Relaxed crystal structures

GaCrTe3 (R-3), relaxed in r2SCAN+rVV10:
{"group": "R-3", "cell": {"a": 6.952, "c": 20.462}, "sites": [["Cr", "6c", 0, 0, 0.1656], ["Ga", "6c", 0, 0, 0.425], ["Te", "18f", 0.003, 0.3695, 0.4189]]}

Nb5V3S20 (Cm), relaxed in r2SCAN+rVV10:
{"group": "Cm", "cell": {"a": 17.664, "b": 6.732, "c": 10.134, "beta": 116.93}, "sites": [["Nb", "2a", 0.0008, 0, -0.0004], ["Nb", "2a", 0.133, 0, 0.5534], ["Nb", "2a", 0.5, 0, 0], ["Nb", "4b", 0.4159, 0.249, 0.2753], ["V", "2a", 0.6303, 0, 0.5452], ["V", "4b", 0.2916, 0.2672, 0.7397], ["S", "2a", 0.0193, 0, 0.2698], ["S", "2a", 0.217, 0, 0.8049], ["S", "2a", 0.297, 0, 0.1573], ["S", "2a", 0.352, 0, 0.3837], ["S", "2a", 0.3835, 0, 0.7322], ["S", "2a", 0.5209, 0, 0.2741], ["S", "2a", 0.7118, 0, 0.7988], ["S", "2a", 0.7975, 0, 0.1576], ["S", "2a", 0.853, 0, 0.3839], ["S", "2a", 0.888, 0, 0.7247], ["S", "4b", 0.0303, 0.2524, 0.548], ["S", "4b", 0.0642, 0.2506, 0.8924], ["S", "4b", 0.1191, 0.2504, 0.1189], ["S", "4b", 0.2067, 0.2534, 0.4821], ["S", "4b", 0.3967, 0.2508, 0.0041]]}

CrTa2S6 (P-31m), relaxed in r2SCAN+rVV10:
{"group": "P-31m", "cell": {"a": 5.858, "c": 5.883}, "sites": [["Cr", "1a", 0, 0, 0], ["Ta", "2c", "1/3", "2/3", 0], ["S", "6k", 0.3269, 0, 0.2477]]}
